Relaxed structures from a DFT study of these cases:
- bis(tert-butylimido)bis(dimethylamido)molybdenum adsorbed on a full inhibitor layer of aniline (bound by aniline + OH* → C6H6N* + H2O; 4.5 per nm²) on amorphous Al2O3 with 7.2 OH per nm²
- the reaction [C6H6N]* + Mo(NtBu)2(NMe2)2 → NMe2* + [C6H6N]Mo(NtBu)2(NMe2) (Mo(NtBu)2(NMe2)2 = bis(tert-butylimido)bis(dimethylamido)molybdenum) at a full inhibitor layer of aniline (bound by aniline + OH* → C6H6N* + H2O; 4.5 per nm²) on amorphous Al2O3 with 7.2 OH per nm²
- the reaction O-H* + Mo(NtBu)2(NMe2)2 → O-Mo(NtBu)2(NMe2)* + HNMe2 (Mo(NtBu)2(NMe2)2 = bis(tert-butylimido)bis(dimethylamido)molybdenum) at a full inhibitor layer of aniline (bound by aniline + OH* → C6H6N* + H2O; 4.5 per nm²) on amorphous Al2O3 with 7.2 OH per nm²
- bis(tert-butylimido)bis(dimethylamido)molybdenum adsorbed on a full inhibitor layer of aniline (bound by aniline + OH* → C6H6N* + H2O; 4.5 per nm²), less one molecule per cell, on amorphous Al2O3 with 7.2 OH per nm²
- the reaction [C6H5N]H* + Mo(NtBu)2(NMe2)2 → [C6H5N]Mo(NtBu)2(NMe2)* + HNMe2 (Mo(NtBu)2(NMe2)2 = bis(tert-butylimido)bis(dimethylamido)molybdenum) at a full inhibitor layer of aniline (bound by aniline + OH* → C6H6N* + H2O; 4.5 per nm²), less one molecule per cell, on amorphous Al2O3 with 7.2 OH per nm²
- the reaction O-H* + Mo(NtBu)2(NMe2)2 → O-Mo(NtBu)2(NMe2)* + HNMe2 (Mo(NtBu)2(NMe2)2 = bis(tert-butylimido)bis(dimethylamido)molybdenum) at a full inhibitor layer of aniline (bound by aniline + OH* → C6H6N* + H2O; 4.5 per nm²), less one molecule per cell, on amorphous Al2O3 with 7.2 OH per nm²

They can include metastable forms and reference structures, such as a clean host or a free molecule. Learned potentials proposed many of the starting structures, and made any amorphous part.

A slab (Al36C42H69MoN9O56), relaxed in r2SCAN+rVV10 with the first 52 atoms held:
213
Lattice="10.3634 0 0 -0.0736 10.699 0 0 0 35" pbc="T T F"
H 0.559 4.656 6
H 9.607 0.713 6.199
H 5.632 10.403 6.731
O 0.467 5.129 6.829
O 9.748 10.666 6.761
H 9.216 6.821 7.071
O 5.081 10.394 7.52
H 5.85 3.325 7.611
H 1.074 0.032 7.696
O 8.667 6.339 7.703
O 9.895 2.857 7.856
O 7.309 9.059 7.923
O 7.394 1.112 8.008
O 5.21 2.731 8.013
O 2.407 3.369 8.13
Al 9.449 4.684 8.081
Al 1.776 5.05 8.104
O 2.843 6.349 8.106
Al 8.641 10.293 8.097
O 1.708 0.529 8.281
Al 1.059 2.227 8.485
Al 5.694 1.061 8.626
O 7.882 4.029 8.639
O 9.609 8.793 8.656
Al 8.473 2.212 8.85
Al 5.698 9.097 8.78
Al 8.071 7.672 8.858
O 3.776 9.044 9.201
Al 3.864 3.176 9.336
O 0.419 4.942 9.326
O 9.387 0.712 9.424
Al 3.141 7.388 9.432
O 4.031 1.361 9.509
O 6.329 7.542 9.528
Al 2.936 10.63 9.5
O 5.972 10.427 9.972
Al 6.879 4.149 10.114
O 0.801 2.328 10.245
O 5.134 4.168 10.174
Al 10.305 8.272 10.16
O 1.593 7.613 10.329
O 9.011 7.104 10.36
O 7.605 2.534 10.503
O 2.728 4.054 10.619
Al 0.226 0.58 10.739
O 4.096 6.629 10.674
Al 0.954 4.024 10.781
O 1.936 10.629 10.955
O 7.274 5.504 11.122
Al 5.875 6.843 11.183
O 9.971 9.604 11.252
Al 4.009 4.947 11.604
Al 5.866 10.11 11.639
Al 8.894 5.932 11.711
O 10.072 4.552 11.956
Al 7.996 1.805 12.089
Al 1.994 7.286 12.084
O 9.721 1.315 12.205
O 6.367 8.457 12.215
O 4.378 10.556 12.507
O 6.872 0.528 12.594
O 2.492 5.663 12.566
O 5.244 5.956 12.613
O 0.287 7.43 12.667
Al 2.54 10.398 12.684
O 4.468 3.585 12.785
Al 10.095 9.126 12.904
O 7.567 3.11 13.146
O 2.743 8.547 13.072
O 2.311 1.422 13.325
O 8.635 5.927 13.516
O 0.87 10.243 13.533
Al 0.358 1.226 13.724
Al 3.509 2.541 13.811
Al 5.986 3.376 13.751
Al 9.74 4.351 13.825
Al 7.093 8.55 13.901
Al 5.402 0.235 14.029
O 8.84 8.577 13.976
Al 2.283 5.41 14.298
Al 5.16 6.177 14.31
O 0.268 2.893 14.363
O 5.085 1.919 14.491
O 0.583 5.521 14.539
Al 9.968 7.038 14.477
H 1.646 3.363 14.841
O 2.61 3.734 14.796
O 6.51 7.168 14.792
O 6.669 10.032 14.849
O 6.026 4.727 14.911
O 3.519 6.582 14.867
O 3.992 9.914 14.922
O 9.384 0.896 14.957
Al 2.879 8.34 14.956
Al 7.65 5.601 15.093
O 1.028 8.047 15.173
O 8.657 4.126 15.3
Al 8.096 0.058 15.815
Al 9.305 2.546 15.811
H 4.1 9.918 15.893
H 6.762 2.139 16.044
H 2.014 1.516 16.095
N 8.873 6.712 16.086
H 0.944 8.105 16.136
H 8.477 7.626 16.33
N 7.532 1.732 16.573
N 2.98 8.586 16.86
H 1.051 6.238 17.031
H 4.645 6.474 17.005
N 8.772 9.617 17.015
H 9.782 9.711 17.041
H 4.023 0.644 17.222
C 2.041 1.463 17.18
H 2.491 9.425 17.17
C 9.285 6.122 17.343
N 10.275 2.641 17.351
H 5.385 3.005 17.544
H 6.214 9.237 17.636
C 0.253 5.968 17.71
C 3.165 0.947 17.814
C 0.976 2.003 17.929
C 4.154 6.727 17.935
C 7.204 1.931 17.955
H 7.242 5.848 17.956
C 3.28 7.825 17.981
H 9.746 3.126 18.07
C 8.287 5.71 18.227
C 8.285 9.174 18.242
C 6.049 2.622 18.317
C 6.908 9.032 18.45
H 8.935 0.899 18.698
C 8.037 1.437 18.961
H 5.145 5.17 18.997
C 0.581 5.443 18.956
C 4.441 5.989 19.072
H 10.226 8.967 19.142
C 3.248 0.857 19.198
H 1.623 5.326 19.222
C 2.729 8.148 19.238
C 1.073 1.896 19.335
C 9.155 8.875 19.298
H 2.076 9.011 19.314
C 8.61 5.186 19.469
H 4.131 0.448 19.669
C 5.722 2.792 19.659
C 6.42 8.639 19.687
C 9.945 5.062 19.841
H 5.351 8.551 19.832
C 2.175 1.327 19.95
H 0.257 2.284 19.934
H 4.794 3.288 19.92
H 7.819 4.874 20.141
C 7.709 1.618 20.295
C 3.871 6.305 20.3
C 3.018 7.402 20.369
C 8.662 8.461 20.524
C 6.552 2.296 20.654
C 7.291 8.348 20.731
H 10.204 4.659 20.814
H 2.202 1.262 21.034
H 8.349 1.207 21.065
H 4.099 5.716 21.18
H 2.559 7.678 21.314
H 9.357 8.218 21.32
H 6.301 2.412 21.702
H 6.904 8.022 21.688
H 5.458 10.285 21.81
H 3.731 9.933 22.021
H 4.398 0.903 22.125
H 6.507 4.794 22.123
H 10.083 2.402 22.288
H 9.724 0.06 22.351
C 4.558 10.563 22.361
H 4.471 3.406 22.799
H 5.788 6.244 22.842
C 6.406 5.367 23.047
C 9.739 2.483 23.331
C 9.312 0.12 23.369
H 7.399 5.704 23.354
H 9.291 3.466 23.471
H 3.728 4.866 23.482
H 8.456 10.065 23.46
N 8.779 1.442 23.631
C 4.388 4.021 23.698
H 5.982 8.605 23.707
H 4.242 8.295 23.862
C 4.776 10.401 23.867
H 0.267 2.411 23.974
C 5.766 4.514 24.147
H 10.054 10.565 24.064
C 5.065 8.932 24.2
N 5.988 0.484 24.264
H 3.371 1.202 24.374
N 6.634 3.402 24.437
H 2.672 10.241 24.373
H 3.933 3.418 24.486
C 3.605 0.168 24.63
Mo 7.141 1.736 24.694
H 4.974 6.207 25.246
H 5.188 8.802 25.277
C 5.622 5.346 25.427
H 3.773 0.106 25.707
H 6.597 5.71 25.756
H 5.189 4.74 26.225
N 7.494 1.545 26.619
H 7.195 10.157 26.596
H 7.772 3.586 27.005
C 7.392 0.273 27.307
C 7.717 2.641 27.54
H 8.296 0.077 27.9
H 6.536 0.263 27.999
H 8.654 2.5 28.096
H 6.904 2.706 28.279

A slab (Al36C42H69MoN9O56), relaxed in r2SCAN+rVV10 with the first 52 atoms held:
213
Lattice="10.3634 0 0 -0.0736 10.699 0 0 0 35" pbc="T T F"
H 0.559 4.656 6
H 9.607 0.713 6.199
H 5.632 10.403 6.731
O 0.467 5.129 6.829
O 9.748 10.666 6.761
H 9.216 6.821 7.071
O 5.081 10.394 7.52
H 5.85 3.325 7.611
H 1.074 0.032 7.696
O 8.667 6.339 7.703
O 9.895 2.857 7.856
O 7.309 9.059 7.923
O 7.394 1.112 8.008
O 5.21 2.731 8.013
O 2.407 3.369 8.13
Al 9.449 4.684 8.081
Al 1.776 5.05 8.104
O 2.843 6.349 8.106
Al 8.641 10.293 8.097
O 1.708 0.529 8.281
Al 1.059 2.227 8.485
Al 5.694 1.061 8.626
O 7.882 4.029 8.639
O 9.609 8.793 8.656
Al 8.473 2.212 8.85
Al 5.698 9.097 8.78
Al 8.071 7.672 8.858
O 3.776 9.044 9.201
Al 3.864 3.176 9.336
O 0.419 4.942 9.326
O 9.387 0.712 9.424
Al 3.141 7.388 9.432
O 4.031 1.361 9.509
O 6.329 7.542 9.528
Al 2.936 10.63 9.5
O 5.972 10.427 9.972
Al 6.879 4.149 10.114
O 0.801 2.328 10.245
O 5.134 4.168 10.174
Al 10.305 8.272 10.16
O 1.593 7.613 10.329
O 9.011 7.104 10.36
O 7.605 2.534 10.503
O 2.728 4.054 10.619
Al 0.226 0.58 10.739
O 4.096 6.629 10.674
Al 0.954 4.024 10.781
O 1.936 10.629 10.955
O 7.274 5.504 11.122
Al 5.875 6.843 11.183
O 9.971 9.604 11.252
Al 4.009 4.947 11.604
Al 5.868 10.111 11.639
Al 8.895 5.931 11.713
O 10.072 4.55 11.958
Al 7.999 1.805 12.09
Al 1.993 7.284 12.082
O 9.723 1.316 12.207
O 6.368 8.457 12.214
O 4.379 10.555 12.504
O 6.873 0.53 12.593
O 2.491 5.662 12.565
O 5.244 5.955 12.613
O 0.285 7.428 12.665
Al 2.54 10.398 12.684
O 4.47 3.583 12.78
Al 10.096 9.126 12.904
O 7.575 3.112 13.15
O 2.742 8.546 13.066
O 2.31 1.423 13.322
O 8.636 5.925 13.518
O 0.872 10.241 13.533
Al 0.357 1.224 13.729
Al 5.989 3.377 13.744
Al 3.51 2.54 13.804
Al 9.738 4.346 13.83
Al 7.093 8.548 13.901
Al 5.399 0.233 14.028
O 8.84 8.577 13.977
Al 2.283 5.409 14.296
Al 5.161 6.175 14.311
O 0.267 2.889 14.376
O 5.085 1.919 14.486
O 0.584 5.518 14.539
Al 9.969 7.036 14.475
H 1.646 3.361 14.835
O 2.612 3.733 14.791
O 6.511 7.166 14.793
O 6.666 10.029 14.846
O 6.03 4.725 14.907
O 3.519 6.581 14.864
Al 2.878 8.339 14.947
O 3.984 9.918 14.914
O 9.383 0.89 14.959
Al 7.653 5.602 15.097
O 1.027 8.043 15.167
O 8.663 4.131 15.311
Al 8.091 0.058 15.814
Al 9.301 2.542 15.82
H 6.772 2.128 15.945
H 4.07 9.929 15.888
H 1.991 1.564 16.086
N 8.877 6.723 16.088
H 0.949 8.092 16.132
H 8.48 7.637 16.328
N 7.51 1.742 16.531
N 2.971 8.581 16.848
H 1.046 6.179 17.041
H 4.848 6.665 16.971
N 8.744 9.636 17.045
H 9.756 9.715 17.085
H 4.005 0.651 17.157
C 2.014 1.437 17.164
H 2.441 9.388 17.172
H 5.298 3.023 17.282
N 10.243 2.589 17.383
C 9.278 6.136 17.35
H 6.17 9.347 17.647
C 0.238 5.933 17.718
C 3.141 0.894 17.766
C 0.942 1.925 17.94
C 7.088 1.989 17.877
C 4.299 6.816 17.892
H 7.23 5.964 17.966
C 3.314 7.814 17.951
C 5.9 2.677 18.119
H 9.711 3.052 18.114
C 8.265 5.771 18.238
C 8.232 9.233 18.275
C 6.849 9.138 18.473
H 8.763 1.003 18.796
H 5.422 5.338 18.938
C 7.846 1.549 18.964
C 0.543 5.384 18.961
C 4.638 6.079 19.013
C 3.219 0.716 19.141
H 1.58 5.222 19.227
C 2.702 8.037 19.2
H 10.154 8.987 19.204
C 1.037 1.735 19.338
H 1.954 8.818 19.283
C 9.08 8.929 19.348
C 5.46 2.889 19.42
C 8.563 5.228 19.477
H 4.106 0.293 19.594
H 4.508 3.379 19.581
C 6.336 8.787 19.712
C 9.893 5.035 19.843
H 5.263 8.728 19.84
C 2.141 1.131 19.918
H 0.221 2.086 19.964
H 7.759 4.953 20.15
C 4.015 6.296 20.236
C 7.414 1.79 20.26
C 3.045 7.291 20.317
C 6.217 2.456 20.499
C 8.561 8.552 20.575
H 10.135 4.605 20.808
C 7.185 8.487 20.772
H 2.176 1.002 20.995
H 8.015 1.43 21.086
H 4.296 5.718 21.105
H 2.54 7.487 21.257
H 9.24 8.305 21.382
H 5.863 2.614 21.511
H 3.093 3.407 21.614
H 6.778 8.193 21.732
H 0.158 0.08 21.929
H 1.996 4.768 21.908
H 4.437 9.131 22.059
H 1.465 3.1 22.225
C 2.312 3.787 22.275
H 6.117 0.221 22.356
H 8.932 0.144 22.699
C 9.982 0.422 22.814
H 10.057 1.511 22.87
H 4.812 4.537 23.148
H 0.582 8.588 23.139
C 4.239 9.178 23.139
H 3.221 8.837 23.321
C 5.842 0.303 23.416
H 3.684 5.869 23.478
H 4.932 8.476 23.628
N 4.42 10.524 23.639
H 5.941 1.344 23.726
C 2.82 3.889 23.715
C 3.996 4.869 23.793
H 9.337 8.651 23.883
C 0.016 8.958 23.997
H 6.495 10.405 23.991
C 0.121 10.487 24.084
N 1.58 0.134 24.236
N 3.279 2.593 24.15
H 1.343 5.357 24.336
Mo 3.128 0.888 24.574
H 0.846 3.668 24.577
C 1.687 4.362 24.633
H 4.373 4.93 24.815
H 0.42 8.498 24.9
H 8.732 0.028 25.235
C 9.79 0.293 25.311
H 9.875 1.378 25.386
H 2.028 4.406 25.669
H 10.125 10.552 26.222
N 3.4 0.824 26.521
H 2.614 9.55 26.621
H 4.124 2.769 26.777
C 2.948 10.351 27.282
C 3.852 1.902 27.374
H 3.795 9.973 27.872
H 4.728 1.595 27.963
H 2.131 10.58 27.983
H 3.067 2.196 28.087

A slab (Al36C42H69MoN9O56), relaxed in r2SCAN+rVV10 with the first 52 atoms held:
213
Lattice="10.3634 0 0 -0.0736 10.699 0 0 0 35" pbc="T T F"
H 0.559 4.656 6
H 9.607 0.713 6.199
H 5.632 10.403 6.731
O 0.467 5.129 6.829
O 9.748 10.666 6.761
H 9.216 6.821 7.071
O 5.081 10.394 7.52
H 5.85 3.325 7.611
H 1.074 0.032 7.696
O 8.667 6.339 7.703
O 9.895 2.857 7.856
O 7.309 9.059 7.923
O 7.394 1.112 8.008
O 5.21 2.731 8.013
O 2.407 3.369 8.13
Al 9.449 4.684 8.081
Al 1.776 5.05 8.104
O 2.843 6.349 8.106
Al 8.641 10.293 8.097
O 1.708 0.529 8.281
Al 1.059 2.227 8.485
Al 5.694 1.061 8.626
O 7.882 4.029 8.639
O 9.609 8.793 8.656
Al 8.473 2.212 8.85
Al 5.698 9.097 8.78
Al 8.071 7.672 8.858
O 3.776 9.044 9.201
Al 3.864 3.176 9.336
O 0.419 4.942 9.326
O 9.387 0.712 9.424
Al 3.141 7.388 9.432
O 4.031 1.361 9.509
O 6.329 7.542 9.528
Al 2.936 10.63 9.5
O 5.972 10.427 9.972
Al 6.879 4.149 10.114
O 0.801 2.328 10.245
O 5.134 4.168 10.174
Al 10.305 8.272 10.16
O 1.593 7.613 10.329
O 9.011 7.104 10.36
O 7.605 2.534 10.503
O 2.728 4.054 10.619
Al 0.226 0.58 10.739
O 4.096 6.629 10.674
Al 0.954 4.024 10.781
O 1.936 10.629 10.955
O 7.274 5.504 11.122
Al 5.875 6.843 11.183
O 9.971 9.604 11.252
Al 4.009 4.947 11.604
Al 5.866 10.11 11.639
Al 8.894 5.932 11.711
O 10.072 4.553 11.955
Al 7.997 1.805 12.09
Al 1.994 7.286 12.084
O 9.721 1.315 12.204
O 6.367 8.458 12.215
O 4.379 10.556 12.507
O 6.871 0.529 12.594
O 2.492 5.663 12.566
O 5.244 5.956 12.613
O 0.287 7.43 12.667
Al 2.54 10.398 12.684
O 4.468 3.584 12.785
Al 10.096 9.126 12.904
O 7.568 3.112 13.146
O 2.743 8.548 13.072
O 2.312 1.422 13.325
O 8.636 5.927 13.515
O 0.871 10.243 13.532
Al 0.358 1.227 13.723
Al 3.51 2.541 13.811
Al 5.987 3.376 13.751
Al 9.739 4.351 13.825
Al 7.094 8.551 13.902
Al 5.403 0.236 14.028
O 8.84 8.577 13.975
Al 2.282 5.409 14.297
Al 5.16 6.178 14.31
O 0.267 2.893 14.361
O 5.086 1.919 14.492
O 0.583 5.521 14.54
Al 9.968 7.038 14.477
H 1.647 3.363 14.841
O 2.611 3.734 14.796
O 6.51 7.169 14.791
O 6.67 10.034 14.849
O 6.026 4.728 14.91
O 3.518 6.582 14.865
O 3.993 9.913 14.922
O 9.386 0.896 14.957
Al 2.879 8.34 14.956
Al 7.65 5.601 15.092
O 1.028 8.047 15.172
O 8.657 4.127 15.3
Al 8.098 0.059 15.814
Al 9.309 2.547 15.81
H 4.104 9.916 15.893
H 2.017 1.506 16.086
H 6.766 2.143 16.053
N 8.871 6.712 16.087
H 0.943 8.108 16.135
H 8.476 7.627 16.329
N 7.538 1.733 16.576
N 2.981 8.585 16.861
H 1.048 6.243 17.033
H 4.631 6.461 17.004
N 8.774 9.615 17.012
H 9.785 9.707 17.041
H 4.032 0.645 17.206
C 2.05 1.464 17.171
H 2.497 9.427 17.171
N 10.287 2.647 17.345
C 9.283 6.125 17.345
H 5.397 3.004 17.566
H 6.216 9.234 17.622
C 0.25 5.973 17.713
C 3.178 0.952 17.802
C 0.99 2.012 17.922
C 4.145 6.72 17.935
C 7.219 1.929 17.961
H 7.239 5.852 17.96
C 3.278 7.823 17.982
H 9.762 3.137 18.065
C 8.285 5.715 18.23
C 8.283 9.173 18.238
C 6.067 2.621 18.332
C 6.905 9.031 18.44
H 8.955 0.897 18.689
C 8.059 1.434 18.959
H 5.127 5.157 18.996
C 0.579 5.449 18.958
C 4.43 5.981 19.073
H 10.221 8.966 19.147
C 3.267 0.87 19.186
H 1.622 5.332 19.224
C 2.733 8.153 19.24
C 1.095 1.914 19.328
C 9.149 8.875 19.298
H 2.085 9.02 19.316
C 8.608 5.192 19.472
H 4.152 0.462 19.657
C 5.75 2.788 19.677
C 6.413 8.641 19.676
C 9.944 5.069 19.844
H 5.343 8.554 19.817
C 2.199 1.348 19.941
H 0.282 2.307 19.928
H 4.826 3.286 19.947
H 7.818 4.882 20.145
C 7.741 1.61 20.296
C 3.866 6.303 20.302
C 3.02 7.407 20.372
C 8.651 8.463 20.522
C 6.587 2.289 20.665
C 7.279 8.352 20.724
H 10.202 4.665 20.817
H 2.232 1.289 21.025
H 8.385 1.195 21.06
H 4.091 5.715 21.182
H 2.567 7.688 21.317
H 9.342 8.221 21.322
H 6.345 2.407 21.715
H 6.888 8.029 21.68
H 5.451 10.282 21.812
H 3.722 9.948 22.034
H 4.409 0.911 22.146
H 6.493 4.804 22.082
H 10.061 2.397 22.235
H 9.746 0.054 22.361
C 4.559 10.566 22.372
H 4.448 3.44 22.752
H 5.794 6.255 22.817
C 6.405 5.371 23.011
C 9.726 2.501 23.279
H 7.403 5.696 23.313
C 9.343 0.132 23.382
H 9.261 3.479 23.396
H 3.724 4.898 23.462
H 8.501 10.067 23.5
N 8.789 1.45 23.616
C 4.376 4.043 23.661
H 5.978 8.588 23.699
H 0.263 2.463 23.912
H 4.237 8.286 23.852
C 4.785 10.39 23.876
C 5.762 4.516 24.108
H 10.095 10.609 24.075
C 5.064 8.915 24.195
N 6.008 0.457 24.275
H 3.394 1.198 24.401
H 3.92 3.434 24.443
N 6.617 3.39 24.38
H 2.683 10.243 24.397
C 3.622 0.162 24.651
Mo 7.144 1.736 24.671
H 4.987 6.202 25.231
H 5.186 8.774 25.271
C 5.635 5.338 25.396
H 3.797 0.093 25.726
H 6.615 5.697 25.715
H 5.212 4.727 26.195
N 7.494 1.584 26.599
H 6.922 10.253 26.735
H 7.985 3.609 26.833
C 7.338 0.368 27.37
C 7.909 2.7 27.426
H 8.288 0.069 27.834
H 8.887 2.506 27.889
H 6.609 0.511 28.182
H 7.189 2.873 28.239

A slab (Al36C42H69MoN9O56), relaxed in r2SCAN+rVV10 with the first 52 atoms held:
213
Lattice="10.3634 0 0 -0.0736 10.699 0 0 0 35" pbc="T T F"
H 0.559 4.656 6
H 9.607 0.713 6.199
H 5.632 10.403 6.731
O 0.467 5.129 6.829
O 9.748 10.666 6.761
H 9.216 6.821 7.071
O 5.081 10.394 7.52
H 5.85 3.325 7.611
H 1.074 0.032 7.696
O 8.667 6.339 7.703
O 9.895 2.857 7.856
O 7.309 9.059 7.923
O 7.394 1.112 8.008
O 5.21 2.731 8.013
O 2.407 3.369 8.13
Al 9.449 4.684 8.081
Al 1.776 5.05 8.104
O 2.843 6.349 8.106
Al 8.641 10.293 8.097
O 1.708 0.529 8.281
Al 1.059 2.227 8.485
Al 5.694 1.061 8.626
O 7.882 4.029 8.639
O 9.609 8.793 8.656
Al 8.473 2.212 8.85
Al 5.698 9.097 8.78
Al 8.071 7.672 8.858
O 3.776 9.044 9.201
Al 3.864 3.176 9.336
O 0.419 4.942 9.326
O 9.387 0.712 9.424
Al 3.141 7.388 9.432
O 4.031 1.361 9.509
O 6.329 7.542 9.528
Al 2.936 10.63 9.5
O 5.972 10.427 9.972
Al 6.879 4.149 10.114
O 0.801 2.328 10.245
O 5.134 4.168 10.174
Al 10.305 8.272 10.16
O 1.593 7.613 10.329
O 9.011 7.104 10.36
O 7.605 2.534 10.503
O 2.728 4.054 10.619
Al 0.226 0.58 10.739
O 4.096 6.629 10.674
Al 0.954 4.024 10.781
O 1.936 10.629 10.955
O 7.274 5.504 11.122
Al 5.875 6.843 11.183
O 9.971 9.604 11.252
Al 4.009 4.947 11.604
Al 5.849 10.084 11.636
Al 8.883 5.882 11.666
O 10.088 4.554 11.967
Al 8.095 1.853 12.066
Al 2.119 7.326 12.086
O 9.785 1.302 12.231
O 6.384 8.465 12.2
O 7.003 0.523 12.48
O 2.524 5.674 12.598
O 5.287 5.945 12.637
O 2.957 8.664 12.675
Al 2.601 10.366 12.681
O 4.506 10.677 12.691
O 4.469 3.578 12.759
O 0.422 7.517 12.796
Al 10.146 9.178 12.9
O 7.575 3.094 13.157
O 2.346 1.402 13.33
O 8.656 5.918 13.479
O 0.926 10.2 13.631
Al 6.004 3.536 13.699
Al 5.798 0.575 13.828
Al 0.426 1.197 13.769
Al 3.54 2.535 13.828
Al 9.823 4.381 13.861
Al 7.09 8.592 13.881
O 8.85 8.604 13.923
Al 9.88 7.007 14.303
O 0.231 2.869 14.356
Al 2.372 5.45 14.367
Al 5.164 6.237 14.366
O 5.192 2.047 14.503
O 0.632 5.616 14.572
O 2.615 3.705 14.801
O 6.593 7.203 14.79
O 6.642 10.114 14.803
H 1.696 3.324 14.906
O 6.123 4.787 14.918
O 9.332 0.851 14.963
Al 7.695 5.653 15.139
O 3.625 6.36 15.068
O 8.734 4.193 15.339
Al 9.293 2.538 15.768
Al 8.032 0.098 15.886
H 6.77 2.224 15.953
N 8.995 6.839 16.022
H 0.847 0.149 16.098
H 3.038 9.937 16.134
H 8.566 7.749 16.23
N 7.516 1.834 16.527
C 1.617 0.69 16.631
C 2.905 0.163 16.673
H 0.856 8.113 16.724
H 5.717 9.137 16.675
N 0.035 2.444 17.239
H 5.948 3.876 17.167
C 9.807 6.549 17.18
N 8.318 9.553 17.163
C 1.283 1.877 17.322
C 3.901 0.778 17.424
C 0.564 7.342 17.437
H 4.901 0.368 17.484
C 6.07 8.704 17.601
H 9.244 9.56 17.579
C 7.276 2.327 17.849
H 10.317 3.21 17.897
H 8.543 4.991 17.949
C 6.46 3.447 18.023
C 7.414 8.854 17.974
C 2.298 2.46 18.11
C 9.438 5.581 18.107
H 4.157 7.887 18.06
C 3.567 1.919 18.157
C 5.185 7.982 18.386
C 1.295 7.186 18.609
H 2.07 3.366 18.665
H 8.529 0.894 18.833
H 4.322 2.389 18.772
H 2.122 7.853 18.829
C 7.895 1.761 18.961
C 7.836 8.226 19.157
C 6.286 4 19.285
C 10.184 5.401 19.268
H 5.655 4.872 19.394
H 8.882 8.286 19.442
H 3.144 10.44 19.366
C 0.929 6.201 19.521
C 5.608 7.386 19.567
C 6.944 7.501 19.937
H 9.871 4.649 19.985
C 7.708 2.315 20.221
H 4.911 6.847 20.197
O 3.044 9.922 20.169
H 0.712 10.172 20.346
C 6.916 3.445 20.392
H 1.5 6.069 20.434
H 6.386 9.877 20.409
H 9.291 10.341 20.362
H 7.292 7.025 20.848
H 0.035 0.963 20.934
C 10.218 10.575 20.888
H 2.766 1.776 21.138
H 8.176 1.844 21.076
H 4.504 2.151 21.084
O 5.901 10.361 21.08
H 6.78 3.885 21.375
Al 4.252 9.96 21.399
H 0.478 8.046 21.615
C 3.651 1.965 21.746
H 9.08 8.168 21.79
H 3.027 8.012 22.13
C 10.038 8.456 22.229
C 10.153 9.983 22.299
H 3.486 2.853 22.365
N 3.908 8.439 22.394
H 8.032 10.349 22.523
N 3.937 0.786 22.594
H 3.437 5.833 22.71
H 5.951 1.384 22.845
H 1.377 3.914 22.809
H 10.341 2.837 22.917
C 4.762 7.517 22.946
N 1.016 10.295 22.983
C 4.413 6.156 23.066
C 8.959 10.561 23.064
H 9.135 0.944 23.161
H 10.099 8.025 23.23
H 6.346 8.928 23.304
C 0.546 3.605 23.446
C 6.038 7.894 23.411
C 5.099 1.089 23.465
H 10.261 4.469 23.611
C 5.289 5.233 23.617
H 4.988 4.193 23.69
Mo 2.357 0.336 23.915
H 5.381 0.199 24.032
C 6.905 6.963 23.959
C 6.546 5.621 24.07
H 8.897 10.13 24.067
H 4.86 1.898 24.165
H 7.88 7.292 24.302
N 1.904 1.908 24.548
H 7.226 4.895 24.501
H 2.166 8.084 24.512
C 1.069 3.063 24.782
H 2.768 4.417 24.866
H 9.663 1.878 25.195
N 2.809 9.877 25.393
C 1.915 4.131 25.484
C 2.568 8.446 25.456
H 3.507 7.913 25.647
C 10.264 2.646 25.681
H 1.316 5.025 25.676
H 9.628 3.508 25.897
H 1.866 8.206 26.266
H 2.291 3.754 26.436
H 3.537 0.775 26.593
H 0.276 2.245 26.625
C 3.297 10.4 26.658
H 4.245 9.915 26.922
H 2.582 10.203 27.468
